Relaxed structures from a DFT study of C (Fd-3m); in uniaxial strain normal to (100)

They can include metastable forms, forms that only their symmetry keeps from distorting, and reference structures, such as a clean host or a free molecule. Many lattices were held, and may come from another functional.

The crystal (C), relaxed in r2SCAN with its uniaxial tensile strain held at 1.2% and no other strain:
{"group": "I4_1/amd", "origin": 2, "cell": {"a": 2.516, "c": 3.601}, "sites": [["C", "4b", 0, 0.25, 0.375]]}

The crystal (C), relaxed in r2SCAN with its uniaxial tensile strain held at 3% and no other strain:
{"group": "I4_1/amd", "origin": 2, "cell": {"a": 2.516, "c": 3.665}, "sites": [["C", "4b", 0, 0.25, 0.375]]}

The crystal (C), relaxed in r2SCAN with its uniaxial tensile strain held at 6% and no other strain:
{"group": "I4_1/amd", "origin": 2, "cell": {"a": 2.516, "c": 3.772}, "sites": [["C", "4b", 0, 0.25, 0.375]]}

The crystal (C), relaxed in r2SCAN with its uniaxial tensile strain held at 9% and no other strain:
{"group": "I4_1/amd", "origin": 2, "cell": {"a": 2.516, "c": 3.879}, "sites": [["C", "4b", 0, 0.25, 0.375]]}

The crystal (C), relaxed in r2SCAN with its uniaxial tensile strain held at 12% and no other strain:
{"group": "I4_1/amd", "origin": 2, "cell": {"a": 2.516, "c": 3.985}, "sites": [["C", "4b", 0, 0.25, 0.375]]}

The crystal (C), relaxed in r2SCAN with its uniaxial tensile strain held at 15% and no other strain:
{"group": "I4_1/amd", "origin": 2, "cell": {"a": 2.516, "c": 4.092}, "sites": [["C", "4b", 0, 0.25, 0.375]]}

The crystal (C), relaxed in r2SCAN with its uniaxial tensile strain held at 18% and no other strain:
{"group": "I4_1/amd", "origin": 2, "cell": {"a": 2.516, "c": 4.199}, "sites": [["C", "4b", 0, 0.25, 0.375]]}

The crystal (C), relaxed in r2SCAN with its uniaxial tensile strain held at 21% and no other strain:
{"group": "I4_1/amd", "origin": 2, "cell": {"a": 2.516, "c": 4.306}, "sites": [["C", "4b", 0, 0.25, 0.375]]}

The crystal (C), relaxed in r2SCAN with its uniaxial tensile strain held at 24% and no other strain:
{"group": "I4_1/amd", "origin": 2, "cell": {"a": 2.516, "c": 4.412}, "sites": [["C", "4b", 0, 0.25, 0.375]]}

The crystal (C), relaxed in r2SCAN with its uniaxial tensile strain held at 27% and no other strain:
{"group": "I4_1/amd", "origin": 2, "cell": {"a": 2.516, "c": 4.519}, "sites": [["C", "4b", 0, 0.25, 0.375]]}

The crystal (C), relaxed in r2SCAN with its uniaxial tensile strain held at 30% and no other strain:
{"group": "I4_1/amd", "origin": 2, "cell": {"a": 2.516, "c": 4.626}, "sites": [["C", "4b", 0, 0.25, 0.375]]}

The crystal (C), relaxed in r2SCAN with its uniaxial tensile strain held at 33% and no other strain:
{"group": "I4_1/amd", "origin": 2, "cell": {"a": 2.516, "c": 4.733}, "sites": [["C", "4b", 0, 0.25, 0.375]]}

The crystal (C), relaxed in r2SCAN with its uniaxial tensile strain held at 36% and no other strain:
{"group": "I4_1/amd", "origin": 2, "cell": {"a": 2.516, "c": 4.839}, "sites": [["C", "4b", 0, 0.25, 0.375]]}

The crystal (C), relaxed in r2SCAN with its uniaxial tensile strain held at 39% and no other strain:
{"group": "I4_1/amd", "origin": 2, "cell": {"a": 2.516, "c": 4.946}, "sites": [["C", "4b", 0, 0.25, 0.375]]}

The crystal (C), relaxed in r2SCAN with its uniaxial tensile strain held at 42% and no other strain:
{"group": "I4_1/amd", "origin": 2, "cell": {"a": 2.516, "c": 5.053}, "sites": [["C", "4b", 0, 0.25, 0.375]]}

The crystal (C), relaxed in r2SCAN with its uniaxial tensile strain held at 45% and no other strain:
{"group": "I4_1/amd", "origin": 2, "cell": {"a": 2.516, "c": 5.16}, "sites": [["C", "4b", 0, 0.25, 0.375]]}

The crystal (C), relaxed in PBEsol with its uniaxial tensile strain held at 1.2% and no other strain:
{"group": "I4_1/amd", "origin": 2, "cell": {"a": 2.513, "c": 3.597}, "sites": [["C", "4b", 0, 0.25, 0.375]]}

The crystal (C), relaxed in PBEsol with its uniaxial tensile strain held at 3% and no other strain:
{"group": "I4_1/amd", "origin": 2, "cell": {"a": 2.513, "c": 3.661}, "sites": [["C", "4b", 0, 0.25, 0.375]]}

The crystal (C), relaxed in PBEsol with its uniaxial tensile strain held at 6% and no other strain:
{"group": "I4_1/amd", "origin": 2, "cell": {"a": 2.513, "c": 3.768}, "sites": [["C", "4b", 0, 0.25, 0.375]]}

The crystal (C), relaxed in PBEsol with its uniaxial tensile strain held at 9% and no other strain:
{"group": "I4_1/amd", "origin": 2, "cell": {"a": 2.513, "c": 3.874}, "sites": [["C", "4b", 0, 0.25, 0.375]]}

The crystal (C), relaxed in PBEsol with its uniaxial tensile strain held at 12% and no other strain:
{"group": "I4_1/amd", "origin": 2, "cell": {"a": 2.513, "c": 3.981}, "sites": [["C", "4b", 0, 0.25, 0.375]]}

The crystal (C), relaxed in PBEsol with its uniaxial tensile strain held at 15% and no other strain:
{"group": "I4_1/amd", "origin": 2, "cell": {"a": 2.513, "c": 4.088}, "sites": [["C", "4b", 0, 0.25, 0.375]]}

The crystal (C), relaxed in PBEsol with its uniaxial tensile strain held at 18% and no other strain:
{"group": "I4_1/amd", "origin": 2, "cell": {"a": 2.513, "c": 4.194}, "sites": [["C", "4b", 0, 0.25, 0.375]]}

The crystal (C), relaxed in PBEsol with its uniaxial tensile strain held at 21% and no other strain:
{"group": "I4_1/amd", "origin": 2, "cell": {"a": 2.513, "c": 4.301}, "sites": [["C", "4b", 0, 0.25, 0.375]]}

The crystal (C), relaxed in PBEsol with its uniaxial tensile strain held at 24% and no other strain:
{"group": "I4_1/amd", "origin": 2, "cell": {"a": 2.513, "c": 4.407}, "sites": [["C", "4b", 0, 0.25, 0.375]]}

The crystal (C), relaxed in PBEsol with its uniaxial tensile strain held at 27% and no other strain:
{"group": "I4_1/amd", "origin": 2, "cell": {"a": 2.513, "c": 4.514}, "sites": [["C", "4b", 0, 0.25, 0.375]]}

The crystal (C), relaxed in PBEsol with its uniaxial tensile strain held at 30% and no other strain:
{"group": "I4_1/amd", "origin": 2, "cell": {"a": 2.513, "c": 4.621}, "sites": [["C", "4b", 0, 0.25, 0.375]]}

The crystal (C), relaxed in PBEsol with its uniaxial tensile strain held at 33% and no other strain:
{"group": "I4_1/amd", "origin": 2, "cell": {"a": 2.513, "c": 4.727}, "sites": [["C", "4b", 0, 0.25, 0.375]]}

The crystal (C), relaxed in PBEsol with its uniaxial tensile strain held at 36% and no other strain:
{"group": "I4_1/amd", "origin": 2, "cell": {"a": 2.513, "c": 4.834}, "sites": [["C", "4b", 0, 0.25, 0.375]]}

The crystal (C), relaxed in PBEsol with its uniaxial tensile strain held at 39% and no other strain:
{"group": "I4_1/amd", "origin": 2, "cell": {"a": 2.513, "c": 4.941}, "sites": [["C", "4b", 0, 0.25, 0.375]]}

The crystal (C), relaxed in PBEsol with its uniaxial tensile strain held at 42% and no other strain:
{"group": "I4_1/amd", "origin": 2, "cell": {"a": 2.513, "c": 5.047}, "sites": [["C", "4b", 0, 0.25, 0.375]]}

The crystal (C), relaxed in PBEsol with its uniaxial tensile strain held at 45% and no other strain:
{"group": "I4_1/amd", "origin": 2, "cell": {"a": 2.513, "c": 5.154}, "sites": [["C", "4b", 0, 0.25, 0.375]]}

The crystal (C), relaxed in RPBE with its uniaxial tensile strain held at 1.2% and no other strain:
{"group": "I4_1/amd", "origin": 2, "cell": {"a": 2.537, "c": 3.631}, "sites": [["C", "4b", 0, 0.25, 0.375]]}

The crystal (C), relaxed in RPBE with its uniaxial tensile strain held at 3% and no other strain:
{"group": "I4_1/amd", "origin": 2, "cell": {"a": 2.537, "c": 3.696}, "sites": [["C", "4b", 0, 0.25, 0.375]]}

The crystal (C), relaxed in RPBE with its uniaxial tensile strain held at 6% and no other strain:
{"group": "I4_1/amd", "origin": 2, "cell": {"a": 2.537, "c": 3.803}, "sites": [["C", "4b", 0, 0.25, 0.375]]}

The crystal (C), relaxed in RPBE with its uniaxial tensile strain held at 9% and no other strain:
{"group": "I4_1/amd", "origin": 2, "cell": {"a": 2.537, "c": 3.911}, "sites": [["C", "4b", 0, 0.25, 0.375]]}

The crystal (C), relaxed in RPBE with its uniaxial tensile strain held at 12% and no other strain:
{"group": "I4_1/amd", "origin": 2, "cell": {"a": 2.537, "c": 4.019}, "sites": [["C", "4b", 0, 0.25, 0.375]]}

The crystal (C), relaxed in RPBE with its uniaxial tensile strain held at 15% and no other strain:
{"group": "I4_1/amd", "origin": 2, "cell": {"a": 2.537, "c": 4.126}, "sites": [["C", "4b", 0, 0.25, 0.375]]}

The crystal (C), relaxed in RPBE with its uniaxial tensile strain held at 18% and no other strain:
{"group": "I4_1/amd", "origin": 2, "cell": {"a": 2.537, "c": 4.234}, "sites": [["C", "4b", 0, 0.25, 0.375]]}

The crystal (C), relaxed in RPBE with its uniaxial tensile strain held at 21% and no other strain:
{"group": "I4_1/amd", "origin": 2, "cell": {"a": 2.537, "c": 4.342}, "sites": [["C", "4b", 0, 0.25, 0.375]]}

The crystal (C), relaxed in RPBE with its uniaxial tensile strain held at 24% and no other strain:
{"group": "I4_1/amd", "origin": 2, "cell": {"a": 2.537, "c": 4.449}, "sites": [["C", "4b", 0, 0.25, 0.375]]}

The crystal (C), relaxed in RPBE with its uniaxial tensile strain held at 27% and no other strain:
{"group": "I4_1/amd", "origin": 2, "cell": {"a": 2.537, "c": 4.557}, "sites": [["C", "4b", 0, 0.25, 0.375]]}

The crystal (C), relaxed in RPBE with its uniaxial tensile strain held at 30% and no other strain:
{"group": "I4_1/amd", "origin": 2, "cell": {"a": 2.537, "c": 4.665}, "sites": [["C", "4b", 0, 0.25, 0.375]]}

The crystal (C), relaxed in RPBE with its uniaxial tensile strain held at 33% and no other strain:
{"group": "I4_1/amd", "origin": 2, "cell": {"a": 2.537, "c": 4.772}, "sites": [["C", "4b", 0, 0.25, 0.375]]}

The crystal (C), relaxed in RPBE with its uniaxial tensile strain held at 36% and no other strain:
{"group": "I4_1/amd", "origin": 2, "cell": {"a": 2.537, "c": 4.88}, "sites": [["C", "4b", 0, 0.25, 0.375]]}

The crystal (C), relaxed in RPBE with its uniaxial tensile strain held at 39% and no other strain:
{"group": "I4_1/amd", "origin": 2, "cell": {"a": 2.537, "c": 4.988}, "sites": [["C", "4b", 0, 0.25, 0.375]]}

The crystal (C), relaxed in RPBE with its uniaxial tensile strain held at 42% and no other strain:
{"group": "I4_1/amd", "origin": 2, "cell": {"a": 2.537, "c": 5.095}, "sites": [["C", "4b", 0, 0.25, 0.375]]}

The crystal (C), relaxed in RPBE with its uniaxial tensile strain held at 45% and no other strain:
{"group": "I4_1/amd", "origin": 2, "cell": {"a": 2.537, "c": 5.203}, "sites": [["C", "4b", 0, 0.25, 0.375]]}
